Relaxed structures from a DFT study of the ligand transfer F* + Si(CH3)4 → CH3* + SiF(CH3)3, which hands CH3 to a top Y atom (originally bonded to 3 O and 3 F) on fluorinated bixbyite Y2O3(111), with 3.1 F per nm²

They can include metastable forms and reference structures, such as a clean host or a free molecule. Learned potentials proposed many of the starting structures, and made any amorphous part.

A slab (C4F12H12O66SiY48), relaxed in r2SCAN+rVV10 with the first 43 atoms held:
143
Lattice="14.9658 0 0 -7.4829 12.9608 0 0 0 27.5" pbc="T T F"
F 4.047 0.017 6.001
F 12.923 3.493 6
F 5.474 9.456 6.006
F 0.049 6.609 6.212
F -1.782 9.61 6.212
F 1.732 9.696 6.212
O 3.622 6.319 6.573
O -3.82 6.661 6.574
O 0.197 12.935 6.573
O 10.936 0.109 6.799
O 9.258 3.16 6.781
O 2.113 3.43 6.799
O 5.593 3.358 6.781
O 7.597 6.435 6.781
O 9.4 9.412 6.8
Y -1.973 5.538 7.064
Y 3.67 8.479 7.064
Y -1.698 11.896 7.064
Y 3.773 2.04 7.223
Y 7.346 2.067 7.154
Y 11.31 2.242 7.223
Y 9.499 5.325 7.154
Y 5.602 5.561 7.154
Y 7.366 8.671 7.223
Y 0 8.637 7.348
Y 1.765 5.469 7.401
Y -3.626 8.694 7.401
Y 1.86 11.75 7.401
Y 0.272 2.369 7.498
Y -5.563 11.536 7.499
Y 5.291 12.004 7.497
O 1.866 0.789 7.745
O 13.347 1.215 7.743
O 7.237 10.947 7.746
O 5.519 0.789 8.097
O 11.52 4.381 8.097
O -0.263 4.499 8.07
O 5.409 7.783 8.095
O 3.713 10.479 8.072
O -3.451 10.934 8.072
O -1.658 7.551 8.281
O 1.77 7.746 8.28
O -0.112 10.617 8.281
O 7.586 2.31 9.303
O 5.699 5.232 9.3
O 9.165 5.401 9.301
O 11.036 1.943 9.465
O 3.652 2.425 9.461
O 7.759 8.581 9.46
O 2.04 5.154 9.616
O -4.042 8.613 9.616
O 1.999 12.148 9.62
O 0.251 2.143 9.717
O -5.751 11.67 9.717
O 5.502 12.101 9.716
Y 2.118 0.932 10.096
Y 13.098 1.362 10.094
Y 7.234 10.656 10.095
Y 5.634 1.335 10.187
Y 10.986 4.202 10.189
Y 5.824 7.409 10.187
Y 0.008 4.325 10.293
Y 7.483 4.314 10.349
Y -3.742 10.791 10.296
Y 3.736 10.803 10.3
Y 9.147 1.221 10.475
Y 3.972 4.425 10.459
Y 1.876 7.286 10.513
Y 9.329 7.302 10.459
Y -2.115 7.691 10.507
Y 0.236 10.934 10.508
O -0.235 6.491 10.881
O 1.984 9.513 10.887
O -1.751 9.914 10.877
O 4.03 0.012 10.994
O 12.943 3.483 10.982
O 5.48 9.461 10.991
O 7.207 0.053 11.173
O 11.308 6.206 11.173
O 3.93 6.687 11.175
O 5.787 3.224 11.374
O 9.271 3.394 11.384
O 7.381 6.329 11.376
O 13.192 0.872 12.329
O 1.649 1.097 12.327
O 7.615 10.978 12.324
O 0.278 4.14 12.513
O -4.042 10.654 12.513
O 3.773 11.135 12.519
O 9.552 0.838 12.577
O 3.443 4.257 12.551
O 9.45 7.844 12.551
O 1.628 7.453 12.844
O -1.85 7.819 12.835
O 0.2 10.632 12.825
Y -0.233 6.259 13.112
Y 2.181 9.645 13.124
Y -1.957 10.026 13.112
Y -1.751 3.167 13.182
Y 5.624 9.852 13.197
Y -3.867 12.898 13.2
Y -7.481 12.955 13.252
Y 3.643 6.41 13.403
Y -3.756 6.593 13.399
Y 0.098 12.898 13.393
Y 1.96 3.089 13.547
Y 9.352 3.062 13.542
Y 5.452 3.315 13.524
Y 7.627 6.57 13.526
Y 9.178 9.713 13.545
Y 11.321 0.151 13.567
O -2.083 5.204 13.819
O 4.017 8.552 13.815
O -1.94 12.154 13.82
O 7.343 2.172 13.882
O 9.387 5.278 13.892
O 5.698 5.486 13.891
O 11.367 2.332 14.016
O 3.802 1.964 14.061
O 7.285 8.676 14.059
F -0.06 2.03 14.4
F 5.772 11.879 14.39
F -5.696 11.988 14.401
F 1.987 11.943 14.54
F 1.939 5.189 14.578
F -3.945 8.69 14.568
H 12.061 1.058 16.069
H 8.775 2.19 16.14
H 10.132 3.369 16.185
H 3.301 12.75 16.219
C 11.471 0.449 16.762
C 9.459 2.751 16.789
H 4.673 12.772 17.323
H 8.84 3.423 17.388
Si 10.478 1.6 17.866
H 12.325 3.203 18.28
H 1.181 12.939 18.353
C 11.649 2.618 18.909
C 9.345 0.586 18.954
H 8.736 1.222 19.6
H 12.262 1.983 19.553
H 11.107 3.315 19.551
H 2.43 12.869 19.596

A slab (C4F12H12O66SiY48), relaxed in r2SCAN+rVV10 with the first 43 atoms held:
143
Lattice="14.9658 0 0 -7.4829 12.9608 0 0 0 27.5" pbc="T T F"
F 4.047 0.017 6.001
F 12.923 3.493 6
F 5.474 9.456 6.006
F 0.049 6.609 6.212
F -1.782 9.61 6.212
F 1.732 9.696 6.212
O 3.622 6.319 6.573
O -3.82 6.661 6.574
O 0.197 12.935 6.573
O 10.936 0.109 6.799
O 9.258 3.16 6.781
O 2.113 3.43 6.799
O 5.593 3.358 6.781
O 7.597 6.435 6.781
O 9.4 9.412 6.8
Y -1.973 5.538 7.064
Y 3.67 8.479 7.064
Y -1.698 11.896 7.064
Y 3.773 2.04 7.223
Y 7.346 2.067 7.154
Y 11.31 2.242 7.223
Y 9.499 5.325 7.154
Y 5.602 5.561 7.154
Y 7.366 8.671 7.223
Y 0 8.637 7.348
Y 1.765 5.469 7.401
Y -3.626 8.694 7.401
Y 1.86 11.75 7.401
Y 0.272 2.369 7.498
Y -5.563 11.536 7.499
Y 5.291 12.004 7.497
O 1.866 0.789 7.745
O 13.347 1.215 7.743
O 7.237 10.947 7.746
O 5.519 0.789 8.097
O 11.52 4.381 8.097
O -0.263 4.499 8.07
O 5.409 7.783 8.095
O 3.713 10.479 8.072
O -3.451 10.934 8.072
O -1.658 7.551 8.281
O 1.77 7.746 8.28
O -0.112 10.617 8.281
O 7.586 2.311 9.303
O 5.699 5.231 9.3
O 9.165 5.402 9.301
O 11.038 1.943 9.464
O 3.651 2.425 9.461
O 7.759 8.581 9.46
O 2.039 5.154 9.617
O -4.042 8.614 9.616
O 1.999 12.148 9.619
O 0.25 2.142 9.718
O -5.75 11.67 9.716
O 5.502 12.102 9.716
Y 2.117 0.932 10.097
Y 13.098 1.36 10.099
Y 7.235 10.657 10.094
Y 5.634 1.335 10.188
Y 10.988 4.205 10.187
Y 5.824 7.408 10.185
Y 0.006 4.324 10.295
Y 7.482 4.315 10.347
Y -3.742 10.792 10.297
Y 3.735 10.803 10.299
Y 9.148 1.22 10.471
Y 3.971 4.425 10.459
Y 1.875 7.287 10.514
Y 9.329 7.302 10.459
Y -2.116 7.692 10.509
Y 0.235 10.936 10.509
O -0.236 6.491 10.881
O 1.983 9.513 10.887
O -1.749 9.915 10.877
O 4.03 0.012 10.994
O 12.94 3.481 10.986
O 5.48 9.46 10.985
O 7.209 0.056 11.176
O 11.308 6.207 11.174
O 3.93 6.687 11.175
O 5.79 3.223 11.377
O 9.274 3.394 11.378
O 7.381 6.328 11.376
O 13.189 0.874 12.339
O 1.647 1.095 12.329
O 7.616 10.979 12.322
O 0.274 4.14 12.513
O -4.04 10.653 12.514
O 3.773 11.133 12.516
O 9.555 0.842 12.572
O 3.445 4.258 12.551
O 9.448 7.843 12.551
O 1.627 7.453 12.844
O -1.851 7.821 12.836
O 0.201 10.636 12.825
Y -0.235 6.259 13.113
Y 2.181 9.647 13.124
Y -1.954 10.029 13.111
Y -1.758 3.165 13.188
Y 5.624 9.847 13.188
Y -3.866 12.899 13.202
Y 7.485 12.952 13.259
Y 3.642 6.411 13.403
Y -3.758 6.594 13.402
Y 0.103 12.901 13.4
Y 1.961 3.092 13.545
Y 9.357 3.064 13.526
Y 5.455 3.316 13.528
Y 7.626 6.571 13.527
Y 9.179 9.713 13.546
Y 11.309 0.144 13.579
O -2.086 5.205 13.817
O 4.016 8.553 13.816
O -1.936 12.16 13.817
O 7.357 2.183 13.893
O 9.383 5.276 13.892
O 5.697 5.487 13.892
O 11.36 2.327 14.045
O 3.801 1.966 14.062
O 7.285 8.677 14.061
F -0.058 2.042 14.396
F 5.771 11.86 14.376
F -5.69 11.984 14.397
F 1.996 11.941 14.531
F 1.938 5.188 14.576
F -3.953 8.685 14.571
H 11.796 1.055 16.037
H 4.145 12.228 16.258
H -0.089 0.699 16.405
H 7.171 11.918 16.657
C 11.649 0.239 16.757
H 10.672 0.393 17.219
C 7.186 12.89 17.154
H -6.946 12.892 17.86
Si 13.043 0.274 18.018
H 13.32 2.736 18.059
C 13.097 1.97 18.805
H 5.167 10.933 18.877
H 12.143 2.228 19.268
C 5.246 11.929 19.32
H -1.099 2.025 19.578
H 4.317 12.124 19.861
H 6.055 11.9 20.054

A slab (C4F12H12O66SiY48), relaxed in r2SCAN+rVV10 with the first 43 atoms held:
143
Lattice="14.9658 0 0 -7.4829 12.9608 0 0 0 27.5" pbc="T T F"
F 4.047 0.017 6.001
F 12.923 3.493 6
F 5.474 9.456 6.006
F 0.049 6.609 6.212
F -1.782 9.61 6.212
F 1.732 9.696 6.212
O 3.622 6.319 6.573
O -3.82 6.661 6.574
O 0.197 12.935 6.573
O 10.936 0.109 6.799
O 9.258 3.16 6.781
O 2.113 3.43 6.799
O 5.593 3.358 6.781
O 7.597 6.435 6.781
O 9.4 9.412 6.8
Y -1.973 5.538 7.064
Y 3.67 8.479 7.064
Y -1.698 11.896 7.064
Y 3.773 2.04 7.223
Y 7.346 2.067 7.154
Y 11.31 2.242 7.223
Y 9.499 5.325 7.154
Y 5.602 5.561 7.154
Y 7.366 8.671 7.223
Y 0 8.637 7.348
Y 1.765 5.469 7.401
Y -3.626 8.694 7.401
Y 1.86 11.75 7.401
Y 0.272 2.369 7.498
Y -5.563 11.536 7.499
Y 5.291 12.004 7.497
O 1.866 0.789 7.745
O 13.347 1.215 7.743
O 7.237 10.947 7.746
O 5.519 0.789 8.097
O 11.52 4.381 8.097
O -0.263 4.499 8.07
O 5.409 7.783 8.095
O 3.713 10.479 8.072
O -3.451 10.934 8.072
O -1.658 7.551 8.281
O 1.77 7.746 8.28
O -0.112 10.617 8.281
O 7.586 2.311 9.302
O 5.699 5.232 9.3
O 9.165 5.402 9.301
O 11.036 1.945 9.463
O 3.653 2.425 9.46
O 7.758 8.58 9.459
O 2.039 5.153 9.617
O -4.042 8.615 9.616
O 2 12.148 9.62
O 0.25 2.142 9.718
O -5.75 11.671 9.716
O 5.502 12.102 9.716
Y 2.12 0.933 10.094
Y 13.096 1.363 10.095
Y 7.234 10.655 10.093
Y 5.636 1.335 10.188
Y 10.988 4.205 10.188
Y 5.822 7.409 10.187
Y 0.007 4.322 10.297
Y 7.482 4.316 10.347
Y -3.742 10.792 10.297
Y 3.737 10.804 10.301
Y 9.147 1.221 10.47
Y 3.971 4.424 10.459
Y 1.874 7.285 10.513
Y 9.328 7.303 10.458
Y -2.117 7.692 10.508
Y 0.237 10.937 10.509
O -0.238 6.489 10.881
O 1.983 9.512 10.887
O -1.748 9.916 10.878
O 4.031 0.011 10.993
O 12.941 3.483 10.987
O 5.48 9.46 10.991
O 7.208 0.056 11.176
O 11.306 6.208 11.174
O 3.928 6.685 11.173
O 5.79 3.223 11.376
O 9.274 3.395 11.377
O 7.379 6.329 11.376
O 13.186 0.877 12.329
O 1.655 1.102 12.323
O 7.62 10.974 12.318
O 0.275 4.138 12.518
O 9.445 7.846 12.55
O -4.039 10.655 12.517
O 3.774 11.133 12.523
O 9.554 0.84 12.571
O 3.443 4.255 12.55
O 1.624 7.45 12.843
O -1.853 7.823 12.837
O 0.205 10.638 12.827
Y -0.239 6.259 13.111
Y 2.181 9.641 13.12
Y -1.951 10.031 13.111
Y -1.758 3.165 13.193
Y 5.622 9.849 13.199
Y -3.864 12.9 13.201
Y -7.477 12.957 13.234
Y 3.641 6.406 13.402
Y -3.76 6.595 13.402
Y 0.104 12.904 13.4
Y 9.357 3.066 13.526
Y 5.457 3.316 13.527
Y 7.624 6.573 13.527
Y 9.179 9.715 13.545
Y 11.315 0.153 13.573
Y 1.961 3.089 13.55
O -2.089 5.206 13.813
O 4.014 8.546 13.805
O -1.935 12.16 13.817
O 7.356 2.183 13.892
O 9.381 5.279 13.892
O 5.697 5.488 13.891
O 11.356 2.329 14.032
O 3.806 1.965 14.061
O 7.286 8.68 14.068
F -0.061 2.021 14.4
F 5.79 11.878 14.37
F -5.701 11.993 14.399
F 1.998 11.953 14.547
F 1.947 5.185 14.582
F -3.958 8.682 14.574
H 12.407 0.698 15.981
H 6.075 9.899 16.207
H 4.318 10.029 16.282
H 3.455 12.658 16.286
H 7.586 12.392 16.587
C 11.823 0.163 16.736
C 5.236 10.139 16.866
H 11.454 0.932 17.419
H 5.214 9.365 17.637
Si 5.397 11.845 17.635
C 7.187 12.395 17.604
H -0.177 0.443 18.005
H 7.815 11.726 18.199
C 4.799 11.767 19.41
H 3.749 11.468 19.457
H 4.889 12.737 19.905
H 5.374 11.042 19.99

A slab (CF11H3O66Y48), relaxed in r2SCAN+rVV10 with the first 43 atoms held:
129
Lattice="14.9658 0 0 -7.4829 12.9608 0 0 0 27.5" pbc="T T F"
F 4.047 0.017 6.001
F 12.923 3.493 6
F 5.474 9.456 6.006
F 0.049 6.609 6.212
F -1.782 9.61 6.212
F 1.732 9.696 6.212
O 3.622 6.319 6.573
O -3.82 6.661 6.574
O 0.197 12.935 6.573
O 10.936 0.109 6.799
O 9.258 3.16 6.781
O 2.113 3.43 6.799
O 5.593 3.358 6.781
O 7.597 6.435 6.781
O 9.4 9.412 6.8
Y -1.973 5.538 7.064
Y 3.67 8.479 7.064
Y -1.698 11.896 7.064
Y 3.773 2.04 7.223
Y 7.346 2.067 7.154
Y 11.31 2.242 7.223
Y 9.499 5.325 7.154
Y 5.602 5.561 7.154
Y 7.366 8.671 7.223
Y 0 8.637 7.348
Y 1.765 5.469 7.401
Y -3.626 8.694 7.401
Y 1.86 11.75 7.401
Y 0.272 2.369 7.498
Y -5.563 11.536 7.499
Y 5.291 12.004 7.497
O 1.866 0.789 7.745
O 13.347 1.215 7.743
O 7.237 10.947 7.746
O 5.519 0.789 8.097
O 11.52 4.381 8.097
O -0.263 4.499 8.07
O 5.409 7.783 8.095
O 3.713 10.479 8.072
O -3.451 10.934 8.072
O -1.658 7.551 8.281
O 1.77 7.746 8.28
O -0.112 10.617 8.281
O 7.583 2.315 9.3
O 5.7 5.233 9.3
O 9.166 5.403 9.3
O 11.038 1.945 9.46
O 3.652 2.425 9.459
O 7.759 8.583 9.461
O 2.038 5.15 9.616
O -4.041 8.617 9.617
O 2 12.146 9.618
O 0.249 2.142 9.718
O -5.751 11.67 9.717
O 5.5 12.1 9.717
Y 2.118 0.933 10.094
Y 13.098 1.362 10.097
Y 7.234 10.658 10.097
Y 5.635 1.335 10.188
Y 10.99 4.206 10.188
Y 5.825 7.41 10.188
Y 0.004 4.322 10.297
Y 7.483 4.316 10.348
Y -3.742 10.795 10.297
Y 3.735 10.799 10.299
Y 9.147 1.223 10.459
Y 3.972 4.424 10.457
Y 1.874 7.28 10.511
Y 9.33 7.303 10.457
Y -2.114 7.695 10.51
Y 0.236 10.938 10.512
O -0.238 6.488 10.88
O 1.98 9.507 10.883
O -1.749 9.92 10.886
O 4.029 0.011 10.987
O 12.939 3.479 10.992
O 5.484 9.463 10.996
O 7.208 0.055 11.174
O 11.31 6.211 11.172
O 3.93 6.686 11.173
O 5.79 3.223 11.375
O 9.276 3.398 11.376
O 7.381 6.33 11.375
O 13.189 0.877 12.328
O 1.652 1.09 12.327
O 7.624 10.983 12.333
O 0.274 4.137 12.516
O 3.444 4.255 12.547
O 9.45 7.841 12.55
O -4.047 10.665 12.519
O 3.76 11.124 12.517
O 9.555 0.85 12.55
O 1.628 7.443 12.841
O -1.847 7.823 12.835
O 0.214 10.64 12.841
Y -0.239 6.255 13.111
Y 2.18 9.625 13.115
Y -1.955 10.034 13.117
Y -1.758 3.158 13.2
Y 5.621 9.854 13.203
Y -3.869 12.903 13.196
Y -7.473 12.956 13.256
Y 3.647 6.403 13.402
Y -3.756 6.595 13.4
Y 0.109 12.91 13.403
Y 11.31 0.15 13.547
Y 1.962 3.09 13.548
Y 9.363 3.064 13.526
Y 5.459 3.314 13.525
Y 7.626 6.569 13.525
Y 9.177 9.711 13.54
O -2.09 5.202 13.81
O 4.019 8.545 13.811
O -1.934 12.163 13.814
O 7.362 2.186 13.889
O 9.387 5.276 13.889
O 5.699 5.485 13.887
O 3.806 1.968 14.06
O 11.359 2.309 14.058
O 7.28 8.674 14.054
F -0.055 2.038 14.396
F 5.744 11.892 14.396
F 1.952 5.181 14.58
F -3.939 8.692 14.562
F 2.016 12.04 14.573
C -5.707 12.014 15.015
H -4.822 11.495 15.431
H -6.553 11.488 15.5
H 1.797 0.012 15.559

A slab (CF11H3O66Y48), relaxed in r2SCAN+rVV10 with the first 43 atoms held:
129
Lattice="14.9658 0 0 -7.4829 12.9608 0 0 0 27.5" pbc="T T F"
F 4.047 0.017 6.001
F 12.923 3.493 6
F 5.474 9.456 6.006
F 0.049 6.609 6.212
F -1.782 9.61 6.212
F 1.732 9.696 6.212
O 3.622 6.319 6.573
O -3.82 6.661 6.574
O 0.197 12.935 6.573
O 10.936 0.109 6.799
O 9.258 3.16 6.781
O 2.113 3.43 6.799
O 5.593 3.358 6.781
O 7.597 6.435 6.781
O 9.4 9.412 6.8
Y -1.973 5.538 7.064
Y 3.67 8.479 7.064
Y -1.698 11.896 7.064
Y 3.773 2.04 7.223
Y 7.346 2.067 7.154
Y 11.31 2.242 7.223
Y 9.499 5.325 7.154
Y 5.602 5.561 7.154
Y 7.366 8.671 7.223
Y 0 8.637 7.348
Y 1.765 5.469 7.401
Y -3.626 8.694 7.401
Y 1.86 11.75 7.401
Y 0.272 2.369 7.498
Y -5.563 11.536 7.499
Y 5.291 12.004 7.497
O 1.866 0.789 7.745
O 13.347 1.215 7.743
O 7.237 10.947 7.746
O 5.519 0.789 8.097
O 11.52 4.381 8.097
O -0.263 4.499 8.07
O 5.409 7.783 8.095
O 3.713 10.479 8.072
O -3.451 10.934 8.072
O -1.658 7.551 8.281
O 1.77 7.746 8.28
O -0.112 10.617 8.281
O 7.582 2.316 9.3
O 5.698 5.232 9.3
O 9.166 5.403 9.3
O 11.038 1.945 9.461
O 3.65 2.425 9.462
O 7.759 8.581 9.46
O 2.037 5.152 9.618
O -4.039 8.615 9.617
O 2 12.147 9.618
O 0.248 2.142 9.718
O -5.75 11.669 9.718
O 5.501 12.101 9.715
Y 2.117 0.932 10.098
Y 13.097 1.361 10.095
Y 7.233 10.656 10.094
Y 5.633 1.336 10.188
Y 10.989 4.206 10.188
Y 5.824 7.409 10.187
Y 0.003 4.322 10.297
Y 7.482 4.318 10.348
Y -3.74 10.792 10.298
Y 3.738 10.8 10.297
Y 9.144 1.224 10.458
Y 3.97 4.425 10.46
Y 1.874 7.283 10.512
Y 9.33 7.304 10.458
Y -2.113 7.693 10.511
Y 0.238 10.939 10.51
O -0.237 6.488 10.884
O 1.985 9.511 10.886
O -1.744 9.917 10.882
O 4.029 0.011 10.993
O 12.938 3.475 10.995
O 5.481 9.461 10.987
O 7.206 0.056 11.172
O 11.31 6.209 11.173
O 3.929 6.687 11.174
O 5.789 3.224 11.376
O 9.275 3.398 11.375
O 7.381 6.331 11.375
O 13.185 0.861 12.332
O 1.65 1.096 12.329
O 7.603 10.98 12.327
O 0.272 4.135 12.515
O 9.45 7.846 12.549
O -4.037 10.652 12.516
O 3.78 11.13 12.517
O 9.548 0.85 12.552
O 3.443 4.259 12.552
O 1.628 7.453 12.841
O -1.848 7.823 12.841
O 0.215 10.644 12.836
Y -0.233 6.254 13.116
Y 2.186 9.634 13.118
Y -1.948 10.034 13.113
Y -1.758 3.161 13.201
Y 5.628 9.855 13.195
Y -3.868 12.9 13.2
Y 7.475 12.95 13.255
Y 3.645 6.409 13.403
Y -3.757 6.596 13.402
Y 0.106 12.91 13.401
Y 11.306 0.152 13.539
Y 1.958 3.087 13.546
Y 9.359 3.066 13.525
Y 5.456 3.317 13.527
Y 7.627 6.572 13.526
Y 9.18 9.714 13.548
O -2.088 5.202 13.811
O 4.02 8.551 13.815
O -1.933 12.164 13.812
O 7.359 2.188 13.89
O 9.386 5.277 13.888
O 5.698 5.489 13.889
O 3.805 1.966 14.058
O 11.356 2.313 14.052
O 7.288 8.677 14.059
F -0.055 2.036 14.396
F -5.69 11.985 14.398
F 1.926 5.194 14.569
F -3.957 8.685 14.575
F 2.02 12.009 14.559
C 5.774 11.892 15.014
H 4.877 11.391 15.426
H 5.745 12.889 15.497
H 6.588 11.39 15.563
